Relaxed point defects in IrSb3 (Im-3)

Each is one defect in a periodic cell, named by the atoms that it adds and removes. Nearby atoms may have rearranged, and its site needn't be the most stable one. Unless it was free, the lattice is the bulk crystal's, which may come from another functional.

One Ir vacancy (Ir15Sb48, charge -3), relaxed in r2SCAN+rVV10:
63
Lattice="-9.2937 -9.2937 0 -9.2937 0 -9.2937 0 -9.2937 -9.2937" pbc="T T T"
Sb -15.401 -13.985 -17.087
Sb -12.552 -13.935 -17.113
Ir -11.617 -11.619 -16.268
Sb -7.831 -9.249 -15.452
Sb -13.971 -17.065 -15.443
Sb -13.951 -10.795 -15.367
Sb -10.68 -9.302 -15.426
Sb -17.094 -15.454 -14.019
Sb -10.794 -15.369 -13.949
Sb -17.083 -12.573 -13.942
Sb -10.773 -12.511 -13.949
Sb -13.923 -17.107 -12.572
Sb -13.948 -10.788 -12.514
Sb -10.717 -9.288 -12.454
Sb -7.871 -9.305 -12.467
Ir -11.617 -16.265 -11.622
Ir -16.263 -11.619 -11.622
Ir -11.615 -11.619 -11.62
Ir -6.968 -11.619 -11.623
Ir -11.617 -6.97 -11.624
Ir -6.968 -6.974 -11.625
Sb -15.364 -13.947 -10.803
Sb -12.515 -13.945 -10.786
Sb -9.284 -6.133 -10.763
Sb -9.309 -15.424 -10.673
Sb -9.281 -12.455 -10.726
Sb -9.283 -3.158 -10.731
Sb -15.442 -10.662 -9.304
Sb -12.46 -10.716 -9.295
Sb -6.14 -10.737 -9.295
Sb -3.167 -10.726 -9.294
Sb -12.442 -7.861 -9.3
Sb -6.126 -7.865 -9.298
Sb -3.147 -7.869 -9.297
Sb -15.431 -7.781 -9.224
Sb -9.287 -12.466 -7.871
Sb -9.287 -6.13 -7.896
Sb -9.285 -3.151 -7.878
Sb -9.261 -15.465 -7.803
Sb -6.067 -4.654 -7.828
Sb -3.208 -4.66 -7.811
Ir -11.618 -11.619 -6.974
Ir -6.968 -11.604 -6.978
Ir -11.594 -6.972 -6.974
Ir -6.968 -6.969 -6.973
Ir -2.344 -6.972 -6.979
Ir -6.974 -2.337 -6.976
Sb -10.731 -9.284 -6.142
Sb -7.872 -9.287 -6.126
Sb -4.65 -7.816 -6.056
Sb -4.655 -1.476 -6.082
Sb -7.817 -6.077 -4.65
Sb -1.496 -6.082 -4.654
Sb -7.799 -3.205 -4.659
Sb -1.479 -3.226 -4.654
Sb -10.717 -9.289 -3.166
Sb -7.868 -9.291 -3.15
Sb -4.655 -7.812 -3.188
Sb -4.655 -1.488 -3.226
Ir -6.972 -6.971 -2.326
Ir -2.321 -2.321 -2.329
Sb -3.221 -4.653 -1.497
Sb -6.066 -4.64 -1.484

One Ir vacancy (Ir15Sb48, charge -2, atomic moments summing to 0.6 μB), relaxed in r2SCAN+rVV10:
63
Lattice="-9.2937 -9.2937 0 -9.2937 0 -9.2937 0 -9.2937 -9.2937" pbc="T T T"
Sb -15.397 -13.961 -17.1
Sb -12.555 -13.929 -17.114
Ir -11.616 -11.618 -16.269
Sb -13.992 -17.071 -15.454
Sb -13.946 -10.786 -15.371
Sb -10.678 -9.307 -15.424
Sb -7.836 -9.277 -15.439
Sb -17.114 -15.425 -14.027
Sb -10.797 -15.372 -13.95
Sb -17.081 -12.548 -13.948
Sb -10.774 -12.515 -13.949
Sb -13.927 -17.105 -12.568
Sb -13.946 -10.787 -12.516
Sb -10.719 -9.291 -12.456
Sb -7.876 -9.309 -12.47
Ir -11.617 -16.265 -11.622
Ir -16.263 -11.618 -11.623
Ir -11.614 -11.62 -11.62
Ir -6.97 -11.618 -11.622
Ir -11.616 -6.971 -11.622
Ir -6.966 -6.972 -11.649
Sb -15.362 -13.947 -10.806
Sb -12.516 -13.945 -10.789
Sb -9.285 -6.135 -10.754
Sb -9.304 -15.428 -10.679
Sb -9.282 -12.455 -10.722
Sb -9.286 -3.157 -10.731
Sb -15.444 -10.689 -9.297
Sb -12.457 -10.719 -9.296
Sb -6.14 -10.726 -9.298
Sb -3.164 -10.721 -9.296
Sb -12.428 -7.863 -9.299
Sb -6.125 -7.855 -9.307
Sb -3.144 -7.865 -9.295
Sb -15.412 -7.812 -9.22
Sb -9.28 -12.46 -7.867
Sb -9.297 -6.136 -7.885
Sb -9.286 -3.158 -7.876
Sb -9.242 -15.46 -7.792
Sb -6.063 -4.663 -7.827
Sb -3.206 -4.657 -7.813
Ir -11.615 -11.617 -6.975
Ir -6.965 -11.59 -6.979
Ir -11.615 -6.974 -6.975
Ir -6.97 -6.972 -6.975
Ir -2.326 -6.968 -6.976
Ir -6.973 -2.353 -6.974
Sb -10.732 -9.283 -6.136
Sb -7.876 -9.281 -6.123
Sb -4.643 -7.808 -6.067
Sb -4.658 -1.483 -6.085
Sb -1.51 -6.08 -4.653
Sb -7.798 -3.216 -4.653
Sb -1.481 -3.224 -4.656
Sb -7.816 -6.087 -4.645
Sb -10.717 -9.293 -3.16
Sb -4.652 -7.809 -3.198
Sb -4.657 -1.49 -3.231
Sb -7.871 -9.288 -3.145
Ir -6.971 -6.97 -2.304
Ir -2.325 -2.324 -2.331
Sb -3.22 -4.653 -1.494
Sb -6.062 -4.633 -1.481

One Sb vacancy (Ir16Sb47, charge +2, atomic moments summing to 0.6 μB), relaxed in r2SCAN+rVV10:
63
Lattice="-9.2937 -9.2937 0 -9.2937 0 -9.2937 0 -9.2937 -9.2937" pbc="T T T"
Sb -12.558 -13.942 -17.104
Ir -11.62 -11.632 -16.273
Ir -16.188 -16.311 -16.243
Sb -13.921 -17.123 -15.372
Sb -13.942 -10.813 -15.382
Sb -10.726 -9.308 -15.438
Sb -7.85 -9.308 -15.425
Sb -17.094 -15.366 -13.986
Sb -10.789 -15.37 -13.933
Sb -17.093 -12.511 -13.945
Sb -10.781 -12.526 -13.949
Sb -13.937 -17.097 -12.507
Sb -13.953 -10.791 -12.53
Sb -10.724 -9.298 -12.466
Sb -7.881 -9.299 -12.452
Ir -11.606 -16.267 -11.595
Ir -16.263 -11.623 -11.622
Ir -11.625 -11.627 -11.63
Ir -6.975 -11.623 -11.624
Ir -11.618 -6.967 -11.637
Ir -6.983 -6.966 -11.636
Sb -15.364 -13.947 -10.79
Sb -12.519 -13.943 -10.8
Sb -9.292 -12.463 -10.741
Sb -9.306 -6.139 -10.73
Sb -9.292 -3.169 -10.727
Sb -9.303 -15.487 -10.548
Sb -15.451 -10.734 -9.297
Sb -12.481 -10.721 -9.318
Sb -6.115 -10.721 -9.314
Sb -3.146 -10.728 -9.303
Sb -15.396 -7.892 -9.284
Sb -12.429 -7.871 -9.311
Sb -6.152 -7.865 -9.306
Sb -3.184 -7.88 -9.293
Sb -9.287 -12.021 -7.962
Sb -9.302 -6.141 -7.863
Sb -9.291 -3.169 -7.873
Sb -12.447 -13.952 -7.846
Sb -6.148 -13.956 -7.835
Sb -6.03 -4.645 -7.806
Ir -11.581 -11.596 -6.992
Ir -6.996 -11.588 -6.98
Ir -11.63 -6.967 -6.975
Ir -6.958 -6.958 -6.97
Ir -2.391 -7.009 -6.96
Ir -6.964 -2.341 -6.973
Sb -10.723 -9.262 -6.096
Sb -7.866 -9.255 -6.087
Sb -4.649 -7.819 -6.076
Sb -4.646 -1.526 -6.086
Sb -1.514 -6.074 -4.683
Sb -7.801 -3.229 -4.651
Sb -1.474 -3.224 -4.654
Sb -7.82 -6.071 -4.63
Sb -4.653 -7.789 -3.216
Sb -4.657 -1.492 -3.229
Sb -10.721 -9.299 -3.131
Sb -7.878 -9.297 -3.122
Ir -6.995 -6.974 -2.292
Ir -2.328 -2.329 -2.33
Sb -3.23 -4.651 -1.495
Sb -6.078 -4.65 -1.498

One interstitial Ir atom (Ir17Sb48, charge +1), loosely relaxed in r2SCAN+rVV10:
65
Lattice="-9.2937 -9.2937 0 -9.2937 0 -9.2937 0 -9.2937 -9.2937" pbc="T T T"
Sb -15.377 -13.934 -17.102
Sb -12.535 -13.939 -17.116
Ir -16.278 -16.251 -16.262
Ir -11.61 -11.643 -16.212
Sb -13.957 -17.081 -15.373
Sb -13.937 -10.785 -15.368
Sb -10.721 -9.284 -15.44
Sb -7.875 -9.279 -15.393
Sb -10.804 -15.376 -13.957
Sb -17.106 -12.512 -13.976
Sb -17.115 -15.351 -13.946
Sb -10.807 -12.525 -13.867
Sb -7.801 -12.516 -13.853
Sb -13.955 -17.075 -12.525
Sb -13.955 -10.747 -12.499
Sb -10.729 -9.261 -12.422
Sb -7.879 -9.261 -12.386
Ir -16.274 -11.6 -11.701
Ir -11.632 -16.244 -11.634
Ir -11.633 -11.583 -11.585
Ir -6.977 -11.582 -11.581
Ir -11.634 -6.931 -11.625
Ir -6.978 -6.923 -11.611
Sb -15.381 -13.883 -10.804
Sb -12.535 -13.929 -10.783
Sb -9.328 -2.952 -10.773
Sb -9.315 -15.413 -10.734
Sb -9.292 -12.427 -10.699
Sb -9.315 -6.077 -10.723
Sb -12.334 -10.667 -9.289
Sb -6.068 -10.719 -9.284
Sb -2.798 -10.657 -9.316
Sb -16.054 -10.606 -9.298
Sb -6.128 -7.881 -9.31
Sb -15.489 -7.843 -9.304
Sb -12.489 -7.849 -9.314
Sb -3.138 -7.847 -9.305
Ir -9.375 -1.436 -8.658
Sb -9.31 -15.425 -7.876
Sb -9.286 -12.444 -7.866
Sb -9.313 -6.385 -7.93
Sb -6.076 -4.633 -7.819
Sb -3.233 -4.647 -7.809
Sb -9.299 -3.549 -7.37
Ir -11.634 -11.613 -6.993
Ir -6.964 -11.614 -6.98
Ir -11.646 -6.978 -6.987
Ir -6.965 -6.975 -6.991
Ir -2.332 -6.964 -6.978
Ir -6.993 -2.347 -6.894
Sb -7.871 -9.302 -6.169
Sb -10.733 -9.297 -6.144
Sb -4.646 -7.8 -6.088
Sb -4.681 -1.476 -6.103
Sb -7.815 -6.071 -4.668
Sb -1.503 -6.072 -4.66
Sb -1.505 -3.231 -4.688
Sb -10.737 -9.268 -3.193
Sb -7.885 -9.267 -3.219
Sb -4.658 -7.772 -3.238
Sb -4.682 -1.465 -3.237
Ir -2.363 -2.316 -2.423
Ir -6.988 -6.951 -2.344
Sb -6.089 -4.629 -1.491
Sb -3.248 -4.605 -1.525

One interstitial Ir atom (Ir17Sb48, charge +3), relaxed in r2SCAN+rVV10:
65
Lattice="-9.2937 -9.2937 0 -9.2937 0 -9.2937 0 -9.2937 -9.2937" pbc="T T T"
Sb -15.37 -13.915 -17.123
Sb -12.537 -13.929 -17.09
Ir -16.273 -16.227 -16.276
Ir -11.625 -11.6 -16.227
Sb -13.96 -17.051 -15.378
Sb -13.943 -10.751 -15.351
Sb -10.722 -9.249 -15.423
Sb -7.887 -9.226 -15.371
Sb -10.784 -15.357 -13.958
Sb -17.105 -15.338 -13.953
Sb -10.803 -12.505 -13.882
Sb -13.907 -17.057 -12.537
Sb -13.899 -10.707 -12.475
Sb -7.841 -9.256 -12.418
Sb -10.693 -9.241 -12.45
Ir -16.213 -11.623 -11.768
Ir -11.592 -16.231 -11.631
Ir -11.577 -11.568 -11.576
Ir -6.925 -11.576 -11.62
Ir -11.607 -6.92 -11.615
Ir -6.935 -6.923 -11.633
Sb -9.224 -3.178 -10.931
Sb -15.309 -13.888 -10.845
Sb -12.479 -13.91 -10.774
Sb -9.274 -15.41 -10.744
Sb -9.235 -12.443 -10.722
Sb -9.273 -6.167 -10.728
Sb -16.248 -10.572 -9.398
Sb -6.145 -10.677 -9.317
Sb -3.115 -10.653 -9.261
Sb -12.071 -10.616 -9.292
Sb -15.515 -7.843 -9.316
Sb -12.477 -7.832 -9.31
Sb -6.082 -7.83 -9.328
Sb -3.109 -7.821 -9.302
Ir -9.548 -1.622 -8.95
Sb -9.301 -15.411 -7.881
Sb -9.268 -12.45 -7.877
Sb -9.304 -6.374 -7.915
Sb -6.094 -4.59 -7.874
Sb -3.24 -4.619 -7.801
Sb -9.345 -3.536 -7.387
Ir -11.627 -11.588 -6.994
Ir -6.951 -11.587 -7.019
Ir -11.64 -6.97 -6.98
Ir -6.948 -6.949 -7.014
Ir -2.322 -6.929 -6.974
Ir -7.084 -2.277 -6.999
Sb -14.004 -10.74 -6.163
Sb -7.859 -9.275 -6.202
Sb -10.726 -9.273 -6.11
Sb -4.634 -7.77 -6.091
Sb -10.761 -12.48 -4.672
Sb -7.771 -12.503 -4.74
Sb -7.79 -6.049 -4.684
Sb -1.497 -6.04 -4.651
Sb -7.796 -3.194 -4.604
Sb -7.825 -9.262 -3.274
Sb -4.615 -1.455 -3.258
Sb -10.667 -9.242 -3.161
Sb -4.62 -7.744 -3.245
Ir -6.955 -6.936 -2.365
Ir -2.258 -2.26 -2.31
Sb -6.04 -4.62 -1.508
Sb -3.195 -4.592 -1.479

One interstitial Ir atom (Ir17Sb48, charge -1), relaxed in r2SCAN+rVV10:
65
Lattice="-9.2937 -9.2937 0 -9.2937 0 -9.2937 0 -9.2937 -9.2937" pbc="T T T"
Sb -15.373 -13.924 -17.103
Sb -12.533 -13.943 -17.114
Ir -16.27 -16.237 -16.272
Ir -11.621 -11.661 -16.212
Sb -10.697 -9.28 -15.534
Sb -7.904 -9.278 -15.49
Sb -13.957 -17.091 -15.375
Sb -13.935 -10.788 -15.369
Sb -10.801 -15.366 -13.959
Sb -17.108 -12.516 -13.952
Sb -17.112 -15.362 -13.948
Sb -10.781 -12.514 -13.891
Sb -7.814 -12.51 -13.887
Sb -13.951 -17.083 -12.528
Sb -13.961 -10.766 -12.496
Sb -10.726 -9.274 -12.444
Sb -7.887 -9.279 -12.419
Ir -16.29 -11.605 -11.665
Ir -11.632 -16.247 -11.634
Ir -11.629 -11.589 -11.589
Ir -6.976 -11.603 -11.595
Ir -11.641 -6.949 -11.628
Ir -6.976 -6.941 -11.619
Sb -15.389 -13.896 -10.799
Sb -12.542 -13.925 -10.795
Sb -9.316 -15.419 -10.729
Sb -9.293 -12.418 -10.704
Sb -9.319 -6.114 -10.749
Sb -9.317 -2.998 -10.62
Sb -12.44 -10.695 -9.288
Sb -6.071 -10.724 -9.288
Sb -16.073 -10.557 -9.286
Sb -2.674 -10.593 -9.292
Sb -12.463 -7.874 -9.314
Sb -6.156 -7.897 -9.315
Sb -15.446 -7.823 -9.308
Sb -3.168 -7.822 -9.304
Ir -9.363 -1.212 -8.509
Sb -9.313 -15.427 -7.878
Sb -9.294 -12.438 -7.867
Sb -9.32 -6.405 -7.941
Sb -6.087 -4.64 -7.831
Sb -3.245 -4.639 -7.813
Sb -9.295 -3.539 -7.557
Ir -11.638 -11.617 -6.976
Ir -6.971 -11.616 -6.968
Ir -11.647 -6.985 -6.979
Ir -6.973 -6.984 -6.989
Ir -2.345 -6.948 -6.977
Ir -6.982 -2.361 -6.912
Sb -7.878 -9.307 -6.153
Sb -10.74 -9.304 -6.139
Sb -4.65 -7.803 -6.085
Sb -4.683 -1.489 -6.085
Sb -7.823 -6.067 -4.671
Sb -1.505 -6.077 -4.657
Sb -1.49 -3.23 -4.658
Sb -10.732 -9.274 -3.181
Sb -7.892 -9.273 -3.189
Sb -4.659 -7.789 -3.236
Sb -4.667 -1.477 -3.213
Ir -2.332 -2.317 -2.379
Ir -6.986 -6.949 -2.346
Sb -6.082 -4.628 -1.498
Sb -3.231 -4.612 -1.507

One interstitial Ir atom (Ir17Sb48, charge -3), relaxed in r2SCAN+rVV10:
65
Lattice="-9.2937 -9.2937 0 -9.2937 0 -9.2937 0 -9.2937 -9.2937" pbc="T T T"
Sb -15.363 -13.929 -17.107
Sb -12.522 -13.93 -17.096
Ir -16.295 -16.203 -16.277
Ir -11.659 -11.604 -16.255
Sb -8.081 -9.284 -16.105
Sb -13.994 -17.068 -15.382
Sb -13.981 -10.767 -15.37
Sb -10.792 -9.274 -15.416
Sb -10.792 -12.498 -13.953
Sb -17.127 -15.385 -13.935
Sb -10.818 -15.354 -13.945
Sb -17.096 -12.495 -13.935
Sb -7.845 -9.291 -12.601
Sb -13.97 -17.074 -12.523
Sb -13.958 -10.748 -12.521
Sb -10.66 -9.259 -12.435
Ir -11.652 -16.233 -11.621
Ir -16.229 -11.657 -11.633
Ir -11.606 -11.589 -11.634
Ir -6.982 -11.623 -11.614
Ir -11.659 -6.956 -11.649
Ir -6.995 -6.976 -11.604
Sb -15.378 -13.969 -10.785
Sb -12.539 -13.904 -10.79
Sb -9.33 -15.389 -10.722
Sb -9.284 -12.424 -10.729
Sb -9.332 -6.159 -10.716
Sb -9.313 -3.035 -10.686
Sb -15.096 -10.998 -9.299
Sb -6.177 -10.718 -9.299
Sb -3.18 -10.696 -9.296
Sb -12.221 -10.624 -9.295
Ir -17.457 -10.094 -9.328
Sb -15.633 -7.989 -9.307
Sb -6.186 -7.882 -9.299
Sb -12.488 -7.824 -9.299
Sb -3.177 -7.847 -9.298
Sb -9.332 -15.387 -7.872
Sb -9.288 -12.425 -7.866
Sb -9.333 -6.164 -7.883
Sb -9.312 -3.056 -7.908
Sb -6.083 -4.678 -7.808
Sb -3.244 -4.613 -7.808
Ir -11.612 -11.592 -6.958
Ir -6.985 -11.62 -6.98
Ir -6.998 -6.977 -6.989
Ir -2.361 -6.938 -6.977
Ir -6.935 -2.366 -6.966
Ir -11.659 -6.958 -6.949
Sb -10.674 -9.26 -6.153
Sb -4.676 -7.781 -6.078
Sb -4.671 -1.447 -6.072
Sb -7.855 -9.29 -6.002
Sb -7.837 -6.073 -4.665
Sb -1.52 -6.063 -4.656
Sb -7.806 -3.184 -4.662
Sb -1.496 -3.209 -4.641
Sb -10.789 -9.276 -3.176
Sb -4.697 -7.78 -3.221
Sb -4.688 -1.473 -3.223
Sb -8.055 -9.285 -2.575
Ir -7 -6.909 -2.332
Ir -2.367 -2.31 -2.34
Sb -6.069 -4.636 -1.491
Sb -3.228 -4.634 -1.49

One interstitial Ir atom (Ir17Sb48, charge +2, atomic moments summing to 0.8 μB), loosely relaxed in r2SCAN+rVV10:
65
Lattice="-9.2937 -9.2937 0 -9.2937 0 -9.2937 0 -9.2937 -9.2937" pbc="T T T"
Sb -15.361 -13.92 -17.113
Sb -12.525 -13.928 -17.109
Ir -16.263 -16.235 -16.269
Ir -11.615 -11.61 -16.233
Sb -13.941 -17.055 -15.383
Sb -13.932 -10.764 -15.357
Sb -10.701 -9.262 -15.444
Sb -7.859 -9.249 -15.365
Sb -10.784 -15.36 -13.966
Sb -17.098 -15.339 -13.951
Sb -17.072 -12.502 -14.014
Sb -10.793 -12.509 -13.89
Sb -13.926 -17.059 -12.539
Sb -13.921 -10.724 -12.482
Sb -10.701 -9.244 -12.452
Sb -7.854 -9.254 -12.402
Ir -16.239 -11.612 -11.738
Ir -11.605 -16.233 -11.641
Ir -11.589 -11.572 -11.588
Ir -6.944 -11.577 -11.604
Ir -11.613 -6.921 -11.631
Ir -6.95 -6.917 -11.621
Sb -9.286 -3.071 -10.886
Sb -15.338 -13.879 -10.822
Sb -12.499 -13.915 -10.788
Sb -9.287 -15.416 -10.746
Sb -9.25 -12.445 -10.721
Sb -9.289 -6.111 -10.733
Sb -6.123 -10.683 -9.308
Sb -3.052 -10.675 -9.307
Sb -16.237 -10.577 -9.343
Sb -12.102 -10.614 -9.303
Sb -15.505 -7.85 -9.312
Sb -12.474 -7.827 -9.321
Sb -6.09 -7.836 -9.321
Sb -3.11 -7.839 -9.313
Ir -9.543 -1.504 -8.871
Sb -9.292 -15.421 -7.884
Sb -9.26 -12.454 -7.88
Sb -9.291 -6.343 -7.926
Sb -6.064 -4.597 -7.842
Sb -3.217 -4.629 -7.816
Sb -9.302 -3.492 -7.409
Ir -11.609 -11.591 -7.012
Ir -6.947 -11.591 -7.009
Ir -11.625 -6.964 -6.994
Ir -6.941 -6.95 -7.006
Ir -2.314 -6.945 -6.985
Ir -7.006 -2.31 -6.929
Sb -13.967 -10.737 -6.151
Sb -7.853 -9.276 -6.19
Sb -10.712 -9.273 -6.13
Sb -4.627 -7.783 -6.094
Sb -10.772 -12.498 -4.696
Sb -7.794 -6.055 -4.679
Sb -1.487 -6.052 -4.666
Sb -7.779 -3.205 -4.585
Sb -7.847 -9.264 -3.251
Sb -4.652 -1.451 -3.27
Sb -10.698 -9.254 -3.18
Sb -4.631 -7.757 -3.247
Ir -6.963 -6.942 -2.36
Ir -2.331 -2.287 -2.401
Sb -6.059 -4.623 -1.5
Sb -3.221 -4.597 -1.52

One interstitial Ir atom (Ir17Sb48, charge +4, atomic moments summing to 0.7 μB), relaxed in r2SCAN+rVV10:
65
Lattice="-9.2937 -9.2937 0 -9.2937 0 -9.2937 0 -9.2937 -9.2937" pbc="T T T"
Sb -15.365 -13.911 -17.117
Sb -12.532 -13.922 -17.094
Ir -16.271 -16.226 -16.27
Ir -11.604 -11.574 -16.269
Sb -13.953 -17.038 -15.371
Sb -10.715 -9.24 -15.418
Sb -7.876 -9.229 -15.364
Sb -13.934 -10.748 -15.348
Sb -10.79 -15.345 -13.952
Sb -17.102 -15.338 -13.945
Sb -10.788 -12.49 -13.9
Sb -13.905 -17.059 -12.531
Sb -13.91 -10.699 -12.462
Sb -10.698 -9.246 -12.463
Sb -7.84 -9.265 -12.43
Ir -16.23 -11.612 -11.743
Ir -11.595 -16.224 -11.626
Ir -11.583 -11.569 -11.585
Ir -6.926 -11.577 -11.617
Ir -11.61 -6.932 -11.614
Ir -6.934 -6.938 -11.626
Sb -9.228 -3.324 -11.025
Sb -15.313 -13.894 -10.832
Sb -12.482 -13.904 -10.774
Sb -9.276 -15.41 -10.736
Sb -9.237 -12.446 -10.726
Sb -9.273 -6.243 -10.724
Sb -16.277 -10.581 -9.364
Sb -6.165 -10.672 -9.313
Sb -12.045 -10.617 -9.291
Sb -3.195 -10.642 -9.272
Sb -15.508 -7.844 -9.312
Sb -12.46 -7.837 -9.302
Sb -6.081 -7.821 -9.315
Sb -3.111 -7.811 -9.297
Ir -9.627 -1.687 -9.153
Sb -9.298 -15.411 -7.874
Sb -9.264 -12.451 -7.872
Sb -9.299 -6.341 -7.892
Sb -6.075 -4.59 -7.862
Sb -3.227 -4.614 -7.799
Sb -9.321 -3.484 -7.444
Ir -11.621 -11.581 -6.99
Ir -6.949 -11.577 -7.01
Ir -11.634 -6.96 -6.976
Ir -6.945 -6.941 -7.004
Ir -2.32 -6.927 -6.968
Ir -7.05 -2.283 -6.976
Sb -13.985 -10.723 -6.156
Sb -7.857 -9.265 -6.191
Sb -10.724 -9.265 -6.1
Sb -4.63 -7.761 -6.082
Sb -10.768 -12.477 -4.667
Sb -7.778 -12.497 -4.735
Sb -7.801 -6.044 -4.676
Sb -1.496 -6.038 -4.647
Sb -7.786 -3.193 -4.604
Sb -7.826 -9.248 -3.267
Sb -4.627 -7.732 -3.241
Sb -4.609 -1.459 -3.248
Sb -10.667 -9.237 -3.147
Ir -6.956 -6.928 -2.357
Ir -2.244 -2.258 -2.263
Sb -6.042 -4.615 -1.505
Sb -3.2 -4.606 -1.47

One interstitial Ir atom (Ir17Sb48, charge -2, atomic moments summing to 0.6 μB), loosely relaxed in r2SCAN+rVV10:
65
Lattice="-9.2937 -9.2937 0 -9.2937 0 -9.2937 0 -9.2937 -9.2937" pbc="T T T"
Sb -15.369 -13.921 -17.1
Sb -12.528 -13.928 -17.098
Ir -16.295 -16.206 -16.278
Ir -11.661 -11.602 -16.257
Sb -8.046 -9.288 -16.014
Sb -13.992 -17.067 -15.381
Sb -13.98 -10.767 -15.369
Sb -10.788 -9.275 -15.425
Sb -10.793 -12.498 -13.953
Sb -17.129 -15.38 -13.937
Sb -10.816 -15.351 -13.943
Sb -17.094 -12.499 -13.933
Sb -7.855 -9.29 -12.592
Sb -13.969 -17.076 -12.524
Sb -13.953 -10.752 -12.523
Sb -10.673 -9.257 -12.448
Ir -11.652 -16.234 -11.62
Ir -16.225 -11.663 -11.632
Ir -11.604 -11.587 -11.63
Ir -6.981 -11.616 -11.622
Ir -11.659 -6.956 -11.645
Ir -6.997 -6.978 -11.61
Sb -15.374 -13.973 -10.787
Sb -12.536 -13.905 -10.791
Sb -9.332 -15.385 -10.723
Sb -9.28 -12.425 -10.732
Sb -9.332 -6.162 -10.717
Sb -9.309 -3.055 -10.695
Sb -15.09 -10.971 -9.314
Sb -6.176 -10.715 -9.303
Sb -3.185 -10.699 -9.296
Sb -12.207 -10.631 -9.292
Ir -17.466 -10.099 -9.301
Sb -15.618 -7.989 -9.3
Sb -6.183 -7.878 -9.3
Sb -12.486 -7.821 -9.298
Sb -3.185 -7.846 -9.298
Sb -9.334 -15.393 -7.872
Sb -9.289 -12.433 -7.865
Sb -9.334 -6.157 -7.878
Sb -9.321 -3.05 -7.913
Sb -6.085 -4.676 -7.813
Sb -3.243 -4.617 -7.805
Ir -11.612 -11.594 -6.956
Ir -6.989 -11.604 -6.976
Ir -11.659 -6.957 -6.951
Ir -6.998 -6.979 -6.981
Ir -2.36 -6.942 -6.977
Ir -6.946 -2.356 -6.988
Sb -10.709 -9.26 -6.131
Sb -7.888 -9.284 -6.069
Sb -4.674 -7.785 -6.074
Sb -4.674 -1.449 -6.08
Sb -7.837 -6.073 -4.656
Sb -1.521 -6.064 -4.654
Sb -7.804 -3.189 -4.671
Sb -1.494 -3.211 -4.639
Sb -10.782 -9.274 -3.16
Sb -4.694 -7.783 -3.217
Sb -4.684 -1.474 -3.229
Sb -8.021 -9.3 -2.628
Ir -6.999 -6.915 -2.32
Ir -2.363 -2.306 -2.337
Sb -6.073 -4.632 -1.489
Sb -3.229 -4.632 -1.492

One interstitial Sb atom (Ir16Sb49, charge -1, atomic moments summing to 1.1 μB), loosely relaxed in r2SCAN+rVV10:
65
Lattice="-9.2937 -9.2937 0 -9.2937 0 -9.2937 0 -9.2937 -9.2937" pbc="T T T"
Sb -15.365 -13.946 -17.106
Sb -12.517 -13.938 -17.102
Ir -16.268 -16.27 -16.269
Ir -11.617 -11.613 -16.267
Sb -13.938 -17.097 -15.377
Sb -13.946 -10.78 -15.376
Sb -10.721 -9.282 -15.426
Sb -7.876 -9.302 -15.426
Sb -17.085 -12.521 -13.952
Sb -17.109 -15.37 -13.95
Sb -10.798 -15.364 -13.95
Sb -10.771 -12.514 -13.949
Sb -13.943 -17.101 -12.526
Sb -13.938 -10.786 -12.526
Sb -10.713 -9.292 -12.436
Sb -7.874 -9.298 -12.433
Ir -11.635 -16.254 -11.634
Ir -16.244 -11.636 -11.641
Ir -11.618 -11.619 -11.633
Ir -6.964 -11.622 -11.623
Ir -11.624 -6.968 -11.62
Ir -6.969 -6.971 -11.633
Sb -15.363 -13.946 -10.794
Sb -12.518 -13.937 -10.792
Sb -9.309 -15.458 -10.71
Sb -9.29 -12.442 -10.724
Sb -9.298 -6.146 -10.721
Sb -9.278 -3.132 -10.716
Sb -15.429 -10.735 -9.305
Sb -12.434 -10.713 -9.302
Sb -6.164 -10.717 -9.3
Sb -3.149 -10.695 -9.3
Sb -15.44 -7.893 -9.303
Sb -12.426 -7.871 -9.298
Sb -6.157 -7.875 -9.302
Sb -3.163 -7.852 -9.295
Sb -9.292 -0.008 -9.292
Sb -9.311 -15.453 -7.883
Sb -9.289 -12.443 -7.88
Sb -9.3 -6.147 -7.878
Sb -9.28 -3.134 -7.89
Sb -6.069 -4.652 -7.804
Sb -3.226 -4.64 -7.801
Ir -11.617 -11.613 -6.971
Ir -6.963 -11.622 -6.977
Ir -11.625 -6.967 -6.975
Ir -6.973 -6.971 -6.97
Ir -2.345 -6.952 -6.959
Ir -6.954 -2.336 -6.966
Sb -10.715 -9.289 -6.163
Sb -7.875 -9.297 -6.162
Sb -4.653 -7.798 -6.075
Sb -4.645 -1.491 -6.076
Sb -7.815 -6.075 -4.653
Sb -1.482 -3.218 -4.654
Sb -1.506 -6.067 -4.646
Sb -7.788 -3.225 -4.649
Sb -10.715 -9.288 -3.174
Sb -7.87 -9.306 -3.173
Sb -4.642 -7.804 -3.226
Sb -4.652 -1.494 -3.225
Ir -6.973 -6.976 -2.334
Ir -2.322 -2.321 -2.333
Sb -6.073 -4.651 -1.498
Sb -3.224 -4.645 -1.494
